Relaxed surfaces of ZnCdF4 (I41/a)

Miller indices refer to the conventional cell with roughly a = 5.2 Å, c = 10.9 Å. A slab's termination, or an adsorbate's site, needn't be the most stable one. Unless it was free, the lattice is the bulk crystal's, which may come from another functional.

A (001) slab (4 Cd, 16 F and 4 Zn atoms), relaxed in r2SCAN:
24
Lattice="5.2213 0 0 0 5.2213 0 0 0 24.518" pbc="T T F"
F 1.468 0.004 7.243
F 3.753 2.607 7.243
Zn 2.611 3.916 8.031
Cd 0 1.305 8.226
F 1.28 2.94 9.053
F 3.941 4.891 9.053
F 1.233 0.351 9.974
F 3.988 2.26 9.974
Zn 2.611 1.305 10.919
Cd 0 3.916 10.873
F 1.626 2.668 11.854
F 3.595 5.164 11.854
F 4.237 2.668 12.664
F 0.984 5.164 12.664
Zn 0 1.305 13.599
Cd 2.611 3.916 13.645
F 3.844 0.351 14.544
F 1.378 2.26 14.544
F 3.891 2.94 15.465
F 1.33 4.891 15.465
Cd 2.611 1.305 16.292
Zn 0 3.916 16.487
F 4.079 0.004 17.275
F 1.143 2.607 17.275

A (112) slab (8 Cd, 32 F and 8 Zn atoms), relaxed in r2SCAN:
48
Lattice="6.5712 0 0 0 7.384 0 0 0 25.826" pbc="T T F"
F 4.525 7.07 7.109
F 4.555 2.671 7.483
F 1.739 1.245 7.817
F 1.821 4.423 7.906
Cd 5.904 1.01 8.174
Zn 2.857 2.763 8.301
Cd 2.811 6.552 8.266
F 0.457 6.485 8.523
Zn 6.424 4.686 8.744
F 4.517 5.005 9.079
F 0.046 2.85 9.241
F 3.992 0.845 9.509
F 2.683 3.123 10.223
F 2.467 6.181 10.478
F 6.476 0.69 10.77
F 6.481 4.888 10.896
Cd 4.047 4.643 11.296
Zn 4.186 0.924 11.423
Cd 0.779 2.733 11.413
Zn 0.851 6.539 11.436
F 5.002 2.643 11.805
F 2.326 1.122 12.139
F 4.662 6.607 12.177
F 2.08 4.392 12.492
F 0.691 6.684 13.334
F 4.68 4.469 13.649
F 0.445 2.57 13.687
F 4.341 1.049 14.021
Cd 1.992 0.959 14.413
Zn 5.157 2.768 14.403
Zn 1.92 4.537 14.39
Cd 5.295 6.433 14.53
F 2.861 6.188 14.93
F 2.866 3.002 15.056
F 0.304 4.895 15.348
F 0.088 0.569 15.603
F 5.35 2.847 16.317
F 2.725 0.842 16.585
F 4.825 6.071 16.747
Zn 2.918 6.39 17.082
F 2.314 4.591 17.303
Zn 6.486 0.929 17.525
Cd 6.531 4.524 17.56
Cd 3.438 2.682 17.652
F 0.95 6.653 17.92
F 1.032 2.447 18.009
F 4.787 1.021 18.343
F 4.817 4.006 18.717

A (103) slab (8 Cd, 32 F and 8 Zn atoms), relaxed in r2SCAN:
48
Lattice="5.2213 0 0 -2.6106 9.5336 0 0 0 26.0599" pbc="T T F"
F -0.413 8.785 7.258
F 2.161 2.283 7.744
F -0.703 5.77 7.726
Zn 3.274 0.6 8.024
F -0.529 2.018 8.16
Cd 3.553 4.004 8.34
Cd -1.511 7.549 8.729
F 1.989 8.961 8.94
F 2.227 5.738 9.001
Zn 1.001 2.038 9.473
F 2.101 0.322 9.694
F 2.511 3.135 10.126
F -0.044 4.056 10.062
F -0.058 7.119 10.47
Zn 1.15 5.574 10.595
F -0.189 1.53 10.931
F 2.6 7.425 11.052
Cd 1.174 9.17 11.186
Cd 3.883 3.239 11.934
F 2.306 4.914 12.012
F 2.63 1.331 12.188
Zn -1.344 6.976 12.446
F -0.271 5.314 12.499
F 0.023 8.255 12.942
F 2.587 9.387 13.118
Zn 1.344 1.134 13.614
F 0.271 2.795 13.561
F 2.591 6.778 13.872
F 2.915 3.195 14.047
Cd 1.338 4.87 14.126
Cd 1.436 8.473 14.874
F 2.621 0.684 15.008
F 0.189 6.58 15.129
Zn 4.071 2.535 15.465
F 0.058 0.99 15.59
F 2.71 4.974 15.934
F 0.044 4.053 15.998
F -2.101 7.787 16.366
Zn -1.001 6.071 16.587
F 2.994 2.371 17.059
F 0.622 8.682 17.12
Cd 1.511 0.561 17.331
Cd 1.668 4.105 17.72
F 0.529 6.091 17.9
Zn 1.948 7.509 18.036
F 0.703 2.34 18.334
F 3.06 5.826 18.316
F -2.197 8.857 18.802
